Relaxed structures: amorphous Si42Al34Sr24 oxide

A learned potential made each cell by melting and quenching, and DFT then relaxed it at 0 K.

A cell of the glass, with its volume free (Al14O62Si16Sr9), relaxed in r2SCAN+rVV10:
101
Lattice="11.2381 0 0 0 11.2381 0 0 0 11.2381" pbc="T T T"
Si 4.381 10.906 0.016
O 6.476 3.36 0.075
O 7.487 5.981 0.207
O 8.035 8.761 0.394
Sr 1.262 1.1 0.719
O 1.872 5.51 0.65
O 5.019 9.557 0.739
O 0.23 10.245 0.756
Sr 7.607 1.252 0.876
O 8.922 3.963 0.867
Si 7.256 4.478 0.875
Si 0.411 6.291 0.866
O 0.839 7.856 0.877
Si 7.704 7.362 1.1
Al 4.52 7.857 1.108
O 3.919 0.379 1.413
O 4.237 5.995 1.647
O 6.211 7.474 1.786
Si 0.501 9.171 1.899
O 0.256 3.028 2.162
Al 2.686 5.422 2.301
O 11.209 5.882 2.342
Al 9.83 3.476 2.377
O 6.724 4.691 2.406
O 8.602 7.041 2.375
Al 4.717 10.271 2.435
Al 5.659 6.024 2.699
O 8.858 2.079 2.84
O 4.158 8.499 2.813
O 1.751 9.725 2.77
O 2.667 3.794 2.914
O 10.608 8.604 2.926
O 6.335 10.807 2.981
Si 1.394 2.884 3.337
Al 10.104 6.89 3.264
O 1.648 1.279 3.381
O 2.379 6.647 3.529
O 9.624 4.573 3.713
Sr 8.226 9.385 3.725
Al 2.281 10.97 3.837
O 4.014 10.939 3.939
Si 3.667 7.474 4.018
O 4.88 6.341 4.245
Si 8.367 1.594 4.322
Al 5.612 0.431 4.425
O 6.758 1.813 4.391
O 9.045 0.203 4.73
O 0.85 3.252 4.806
O 9.582 7.054 4.946
Si 9.229 4.26 5.236
O 7.082 7.796 5.235
O 8.994 2.658 5.439
Sr 5.491 3.757 5.435
O 7.8 5.091 5.42
O 3.463 8.388 5.366
O 1.678 10.517 5.477
O 4.515 1.495 5.728
Si 8.164 6.716 5.653
O 6.016 10.711 5.919
Sr 11.066 1.011 6.041
Al 0.799 4.191 6.256
O 10.32 4.664 6.347
Si 2.634 9.489 6.291
O 1.562 5.655 6.712
Si 4.883 0.32 6.763
Sr 5.828 8.522 7.138
O 3.758 10.377 7.099
O 8.318 6.703 7.274
O 0.985 2.862 7.393
O 1.884 8.551 7.38
Al 2.403 6.845 7.618
O 4.141 6.672 7.655
O 5.255 4.173 7.758
O 5.479 0.882 8.141
Sr 10.768 6.157 8.286
Si 4.951 5.536 8.522
O 10.866 1.156 8.708
Si 7.92 6.318 8.834
Si 0.62 2.525 8.949
O 6.307 6.417 8.896
O 7.018 9.686 9.014
Al 6.648 0.135 9.204
O 8.613 4.926 9.23
O 1.728 6.666 9.251
O 8.149 0.984 9.449
O 10.912 3.699 9.536
O 8.813 7.497 9.471
Sr 4.433 2.64 9.729
O 9.781 10.195 9.662
Si 9.713 0.591 9.802
O 1.904 2.27 9.859
O 4.082 5.145 9.851
Al 8.419 9.115 9.94
Sr 1.498 9.192 10.037
O 3.175 10.823 10.238
Al 9.709 4.441 10.523
Al 2.86 6.203 10.519
O 5.707 0.469 10.679
O 10.607 5.896 10.963
O 3.483 7.735 10.976
O 9.995 1.287 11.214

A cell of the glass, with its volume free (Al12O59Si16Sr9), relaxed in r2SCAN+rVV10:
96
Lattice="10.9226 0 0 0 10.9226 0 0 0 10.9226" pbc="T T T"
O 2.316 1.077 0.209
O 2.366 3.985 0.205
O 10.131 0.712 0.387
Al 0.728 1.685 0.378
O 4.913 4.348 0.414
O 10.541 5.013 0.582
Si 2.92 10.583 0.574
O 5.696 1.071 0.704
O 1.732 9.559 0.889
Sr 8.753 3.176 0.993
Al 5.071 7.827 1.026
Al 1.655 7.722 1.148
O 6.005 9.3 1.177
O 8.205 5.956 1.32
O 10.751 7.866 1.434
Al 9.935 6.352 1.485
Si 5.67 10.769 1.73
O 3.495 8.051 1.858
O 3.929 10.653 1.981
O 0.748 1.933 2.111
O 5.747 6.566 2.091
O 1.756 6.285 2.318
Sr 10.675 10.064 2.421
Sr 3.899 4.813 2.628
Si 7.158 5.976 2.566
O 6.538 0.181 3.002
O 6.92 4.383 2.981
Al 3.423 9.309 3.143
O 9.652 3.051 3.3
O 10.228 5.997 3.322
Si 0.348 2.734 3.428
Si 0.918 5.689 3.531
O 1.254 4.093 3.569
O 7.744 6.777 3.841
O 1.859 9.803 3.761
Si 6.533 3.541 4.352
O 7.444 2.179 4.486
O 4.968 3.341 4.462
O 9.796 8.692 4.502
O 4.578 9.382 4.471
Al 7.011 0.319 4.64
Al 9.344 6.971 4.564
O 3.848 6.411 4.746
O 0.257 1.869 4.796
Al 9.301 2.082 4.784
O 8.95 0.301 4.9
O 1.187 6.329 4.988
O 7.345 9.464 5.255
Si 8.92 9.656 5.481
Al 1.949 9.988 5.499
O 7.095 4.462 5.632
Si 2.605 6.862 5.631
Sr 5.996 7.374 5.597
O 5.718 0.513 5.798
Si 4.671 10.189 5.921
O 2.453 8.405 6.03
O 3.254 0.086 6.141
O 9.261 6.574 6.235
O 9.284 2.988 6.309
O 0.631 10.51 6.506
Sr 4.382 2.365 6.704
Si 7.969 3.759 6.829
O 5.015 9.156 7.116
O 9.316 9.467 7.064
O 2.242 3.509 7.199
O 2.719 6.219 7.151
Sr 0.33 2.046 7.516
O 6.963 2.674 7.521
Si 8.652 6.455 7.729
Si 10.838 9.662 7.679
O 7.181 7.097 7.874
O 8.358 4.825 7.967
Si 2.403 4.874 7.989
O 0.705 8.348 8.14
Sr 3.307 8.264 8.743
O 0.997 5.228 8.837
O 10.809 10.723 8.931
O 6.156 0.757 8.969
O 8.762 1.237 8.99
Si 7.279 1.941 8.984
O 3.688 4.871 9.014
O 9.607 6.806 8.987
Sr 6.649 9.162 9.135
Al 0.397 6.98 9.199
O 4.082 2.443 9.545
Si 9.502 0.067 9.932
Sr 6.504 5.484 9.92
O 0.227 2.781 10.039
Al 4.854 1.002 10.113
O 7.246 3.076 10.095
O 8.626 9.734 10.219
O 3.944 10.346 10.223
Si 3.783 3.845 10.343
O 5.13 7.468 10.258
Al 0.81 4.371 10.449
O 1.644 7.166 10.403

A cell of the glass, with its volume free (Al12O59Si16Sr9), relaxed in r2SCAN+rVV10:
96
Lattice="11.0287 0 0 0 11.0287 0 0 0 11.0287" pbc="T T T"
O 8.711 2.132 0.312
Sr 2.481 3.819 0.31
O 10.934 4.11 0.368
O 0.828 6.651 0.668
Al 6.265 9.38 0.679
Si 0.339 0.654 0.832
O 5.744 10.993 0.835
O 6.234 5.436 0.85
Si 2.31 7.188 0.911
O 5.051 8.059 0.881
Al 9.877 3.099 1.295
O 3.362 6.012 1.3
Sr 6.595 2.097 1.427
O 1.121 10.432 1.489
Sr 3.632 0.026 1.562
O 4.18 2.545 1.621
Al 5.06 6.481 1.653
O 10.835 1.694 1.947
Sr 9.316 7.442 1.961
O 7.402 9.106 2.01
O 2.233 8.237 2.157
O 9.042 3.942 2.588
Si 1.192 9.336 2.698
O 2.38 3.738 2.896
O 7.82 0.535 3.066
Si 3.803 2.932 3.132
O 5.417 6.511 3.345
O 10.79 8.981 3.282
Si 7.165 10.111 3.338
O 0.811 5.876 3.704
O 5.536 10.252 3.734
O 2.104 10.18 3.761
O 3.696 1.508 3.889
O 4.693 3.999 3.949
Si 8.644 4.747 3.944
Sr 9.949 0.326 4.048
O 8.931 6.313 4.028
Si 1.576 4.489 4.081
O 7.06 4.486 4.256
Si 5.627 5.282 4.367
O 0.62 3.26 4.55
O 7.888 9.363 4.599
Al 4.684 0.397 4.786
Al 1.498 6.627 5.168
O 9.256 3.978 5.285
O 2.453 5.112 5.333
O 2.501 8.029 5.281
Si 2.37 9.64 5.284
Si 10.618 3.244 5.783
Sr 5.575 8.491 5.775
O 3.749 10.279 5.771
O 5.719 1.184 5.859
O 5.561 5.928 5.851
Sr 9.295 7.981 5.988
O 10.299 1.709 6.097
O 1.04 10.157 6.051
O 0.407 6.636 6.536
Sr 7.178 4.088 6.99
O 0.189 4.022 7.055
Si 6.398 0.739 7.243
O 7.806 1.568 7.172
O 6.68 10.149 7.332
O 9.99 10.431 7.445
Al 9.427 1.088 7.496
Sr 3.7 5.665 7.481
Si 10.937 5.521 7.636
Si 0.57 10.316 7.62
O 4.964 3.803 7.685
O 9.336 5.736 7.762
O 8.17 8.055 8.247
O 1.237 0.654 8.253
O 4.056 8.245 8.422
O 1.119 9.05 8.427
O 5.557 1.136 8.545
Al 7.385 9.519 8.826
Al 4.808 2.632 8.91
O 9.78 1.77 9.03
O 0.685 5.614 9.051
Al 8.456 6.547 9.097
Al 2.672 9.019 9.184
O 3.119 2.299 9.344
O 7.186 5.342 9.289
Si 2.233 0.967 9.507
O 8.018 10.903 9.718
O 4.747 6.011 9.817
O 2.987 10.619 9.886
Al 4.766 7.778 10.034
O 6.317 8.772 10.016
Si 9.081 0.968 10.234
O 5.536 3.454 10.323
Si 5.965 5.023 10.318
Al 10.881 5.679 10.624
O 9.375 6.549 10.577
O 2.853 7.968 10.604
O 1.455 1.4 10.93
O 10.205 0.008 10.98

A cell of the glass, with its volume free (Al14O62Si16Sr9), relaxed in r2SCAN+rVV10:
101
Lattice="11.4769 0 0 0 11.4769 0 0 0 11.4769" pbc="T T T"
Al 4.787 2.606 0.083
O 4.431 0.915 0.195
O 10.624 6.075 0.303
O 5.391 7.174 0.448
Al 6.919 3.901 0.541
Al 9.437 2.357 0.623
O 8.167 7.514 0.617
Sr 9.192 10.22 0.574
Al 4.336 8.476 1.045
O 6.638 10.569 1.218
Sr 3.258 5.357 1.377
O 2.863 7.714 1.426
O 8.168 3.184 1.458
O 5.45 3.538 1.48
Al 9.606 6.898 1.461
O 9.894 0.981 1.577
O 10.207 8.454 1.958
O 4.859 9.152 2.596
Si 6.073 10.209 2.714
O 9.484 5.85 2.854
Si 10.024 0.815 3.151
O 5.597 0.099 3.423
O 9.559 10.699 3.428
Sr 6.496 2.622 3.524
Al 10.689 8.85 3.545
O 0.097 0.888 3.57
O 2.426 5.691 3.625
O 0.681 9.739 3.64
O 2.609 11.377 3.649
O 7.243 9.548 3.652
Sr 2.574 8.118 3.751
O 8.911 1.645 3.97
Si 10.432 5.856 4.127
Si 1.105 11.218 4.185
O 0.048 4.691 4.268
O 11.217 7.308 4.338
Al 4.133 0.251 4.397
Si 8.458 10.11 4.535
O 4.312 1.955 4.583
Si 1.615 4.877 4.732
O 2.081 3.343 5.011
O 9.435 8.882 4.979
O 4.448 4.306 5.495
O 9.572 5.96 5.525
Si 3.564 2.974 5.569
Al 8.606 1.376 5.691
O 8.102 11.116 5.73
O 4.182 10.793 5.841
O 0.875 11.223 5.77
O 7.327 2.542 5.989
Al 10.153 7.659 6.105
O 1.685 5.715 6.165
O 6.598 6.072 6.178
O 10.047 1.614 6.546
Al 5.248 5.183 6.748
Al 8.206 5.911 6.683
Al 11.323 0.504 6.922
O 0.079 8.243 6.905
O 3.393 2.264 7.029
O 2.651 9.117 7.196
O 8.864 7.445 7.345
Si 3.82 10.302 7.312
Si 7.218 3.26 7.464
O 4.001 6.153 7.521
O 8.418 4.388 7.61
Si 2.411 5.772 7.621
O 0.898 1.565 7.82
O 5.821 3.914 7.824
Si 1.309 8.483 7.876
Si 2.473 1.53 8.13
O 5.086 9.679 8.077
O 10.516 10.949 8.081
Sr 7.587 9.596 8.246
O 3.076 11.462 8.262
O 7.6 1.992 8.461
O 2.207 4.44 8.455
O 1.835 7.055 8.485
Sr 10.295 2.806 8.724
O 0.878 9.375 9.172
Sr 4.465 7.779 9.336
O 10.882 4.981 9.451
Si 10.914 10.208 9.465
Sr 9.418 6.848 9.64
O 2.505 2.045 9.682
O 6.888 7.653 9.799
O 9.634 9.261 9.817
Si 7.354 1.506 9.997
Al 2.457 3.791 10.03
O 6.692 0.021 10.096
O 8.823 1.532 10.647
O 11.303 11.098 10.741
O 6.429 2.623 10.761
Sr 2.26 11.228 10.828
O 3.916 3.935 10.91
Si 11.277 4.796 11.005
O 7.17 5.357 11.149
O 1.416 4.634 11.202
O 4.376 9.686 11.209
Si 6.872 6.952 11.272
Al 5.511 11.041 11.375
O 10.665 3.357 11.452

A cell of the glass, with its volume free (Al12O60Si16Sr10), relaxed in r2SCAN+rVV10:
98
Lattice="11.0859 0 0 0 11.0859 0 0 0 11.0859" pbc="T T T"
O 0.904 10.228 0.036
O 9.477 0.011 0.104
O 3.283 8.051 0.413
Si 9.281 4.236 0.758
O 0.69 1.753 0.908
O 5.115 6.303 1.145
O 1.965 4.09 1.168
O 7.807 4.671 1.186
O 3.294 1.696 1.344
O 9.914 8.247 1.275
Sr 7.612 7.08 1.584
Si 1.89 2.505 1.672
Sr 5.667 3.902 1.736
O 10.183 4.058 2.135
Sr 10.678 10.933 2.095
O 6.07 0.951 2.443
O 0.855 6.701 2.386
Sr 3.265 7.207 2.632
Si 10.641 7.738 2.562
Al 4.322 1.075 2.653
Al 0.005 5.236 3.021
O 8.654 0.769 3.054
O 3.807 10.547 3.134
O 1.531 2.447 3.224
O 9.73 6.529 3.335
Si 7.17 0.414 3.547
O 4.333 2.588 3.626
O 10.829 8.957 3.608
O 6.893 9.864 3.715
O 6.97 4.29 4.105
Sr 9.146 2.775 4.254
O 2.187 8.696 4.407
O 5.561 7.672 4.461
Si 3.038 10.09 4.46
O 0.461 4.564 4.554
O 4.148 5.096 4.577
O 2.008 0.218 4.769
Al 1.236 3.03 4.803
Si 4.168 3.495 4.928
Si 6.725 8.764 4.898
O 7.052 1.129 5.023
Al 9.411 6.833 5.063
O 8.135 8.012 5.117
Al 0.567 8.834 5.17
Al 4.97 6.37 5.479
Si 7.396 4.713 5.577
O 8.891 5.314 5.642
O 0.225 1.85 5.661
O 2.745 3.102 5.746
O 4.007 9.779 5.688
O 10.829 7.461 5.844
Si 1.082 0.516 6.112
O 5.044 2.914 6.185
O 0.203 10.237 6.203
O 6.431 9.504 6.336
O 6.309 5.643 6.364
Al 6.488 1.796 6.549
O 7.59 3.381 6.523
Si 5.006 10.097 6.903
O 5.054 0.637 6.956
O 4.201 6.73 7.008
Al 3.661 1.896 7.056
O 2.206 0.856 7.249
Sr 0.921 5.942 7.523
Sr 9.167 8.932 7.488
Al 5.559 6.081 8.115
O 1.879 7.966 8.179
O 4.426 9.429 8.24
O 7.099 1.817 8.254
Al 7.373 3.542 8.34
O 6.703 7.371 8.303
Al 3.55 7.88 8.254
O 10.069 6.723 8.574
O 3.931 2.341 8.719
O 5.715 4.351 8.654
O 8.34 4.764 9.001
O 10.435 9.396 9.235
O 7.523 9.697 9.23
O 0.003 0.896 9.371
O 4.436 6.784 9.467
Si 9.119 6.027 9.631
Si 7.042 8.248 9.623
Si 4.82 3.316 9.657
Sr 2.46 0.497 9.859
O 1.322 3.126 9.874
O 1.66 5.698 9.931
Si 10.661 10.607 10.21
O 8.136 7.185 10.313
Sr 7.38 0.717 10.464
Al 10.994 2.242 10.479
O 3.761 4.203 10.493
Sr 0.767 7.834 10.455
Si 2.123 4.353 10.583
O 5.841 2.65 10.678
O 9.441 2.914 10.914
O 5.947 8.327 10.864
O 9.926 5.498 10.981
Si 4.625 7.316 11.038

A cell of the glass, with its volume free (Al14O62Si16Sr9), relaxed in r2SCAN+rVV10:
101
Lattice="11.1803 0 0 0 11.1803 0 0 0 11.1803" pbc="T T T"
O 1.685 4.54 0.199
O 6.942 5.403 0.192
O 10.067 9.733 0.232
O 4.655 9.936 0.222
O 1.791 10.193 0.203
O 5.657 1.193 0.385
Si 8.303 6.096 0.746
Si 9.06 10.831 0.852
O 8.107 7.688 0.974
Sr 0.035 2.642 1.179
Si 4.632 7.314 1.229
Al 3.256 9.769 1.196
O 7.649 10.096 1.278
O 3.196 8.058 1.477
O 4.374 5.881 1.945
Sr 1.639 6.295 1.867
O 5.818 8.108 2.037
O 9.786 0.344 2.145
O 8.794 5.396 2.109
Si 7.362 8.668 2.064
O 6.499 3.631 2.331
O 3.538 10.606 2.675
Sr 5.461 1.157 2.8
O 9.229 2.717 2.782
Al 5.058 4.544 2.782
O 3.762 3.386 2.908
Al 8.109 4.024 2.949
O 1.448 2.042 3.101
Si 9.076 1.215 3.405
O 7.826 8.64 3.584
O 7.626 0.637 3.69
Si 2.417 3.115 3.742
O 1.454 4.496 3.915
Si 3.484 10.122 4.256
O 5.541 5.168 4.412
O 1.371 6.998 4.44
O 1.922 9.683 4.529
O 7.934 4.072 4.75
O 4.522 9.02 4.672
O 9.935 1.082 4.785
O 3.762 0.413 4.97
Sr 6.15 7.567 5.009
Sr 1.122 0.706 5.126
O 5.714 2.602 5.106
Si 1.096 5.577 5.095
Si 6.391 4.038 5.218
O 2.875 2.755 5.294
Sr 8.813 10.051 5.377
O 10.418 8.043 5.467
Al 1.052 8.527 5.562
O 10.746 5.439 5.74
Al 4.462 1.714 5.973
O 8.359 6.55 6.347
O 2.028 5.145 6.405
Si 9.979 6.809 6.382
Sr 9.647 2.992 6.458
O 0.271 9.997 6.557
O 0.921 2.37 6.936
Al 2.321 3.433 6.921
O 6.42 4.556 6.864
O 1.932 7.873 6.923
O 5.287 0.78 7.175
O 7.228 9.982 7.223
O 4.117 3.238 7.274
O 4.325 5.931 7.502
Al 2.689 6.489 7.474
Al 7.678 5.703 7.709
Si 4.981 4.494 7.806
Si 6.533 0.111 7.888
O 10.338 7.017 7.957
Si 0.148 10.174 8.136
O 7.681 1.276 8.213
O 8.708 4.543 8.481
O 9.797 10.57 8.549
O 1.21 0.165 8.606
Al 0.747 2.041 8.723
O 10.2 2.18 8.673
O 1.989 3.561 8.775
O 6.89 6.765 8.805
Al 9.133 0.926 9.141
O 1.995 6.186 9.098
O 0.505 8.935 9.169
O 5.469 4.443 9.338
Al 0.346 7.071 9.293
O 11.138 5.022 9.427
O 6.143 10.757 9.429
Sr 7.935 8.888 9.474
Si 1.55 4.723 9.823
O 3.713 0.624 9.858
Si 9.591 4.69 9.858
Al 5.934 6.013 10.072
Al 2.074 0.355 10.204
O 1.081 1.737 10.473
Si 5.054 0.077 10.581
O 9.254 6.141 10.583
O 4.882 7.118 10.832
O 8.73 0.721 10.853
Sr 7.005 2.91 10.853
O 9.364 3.574 10.951
Al 0.429 9.104 10.983
O 0.521 7.381 11.08
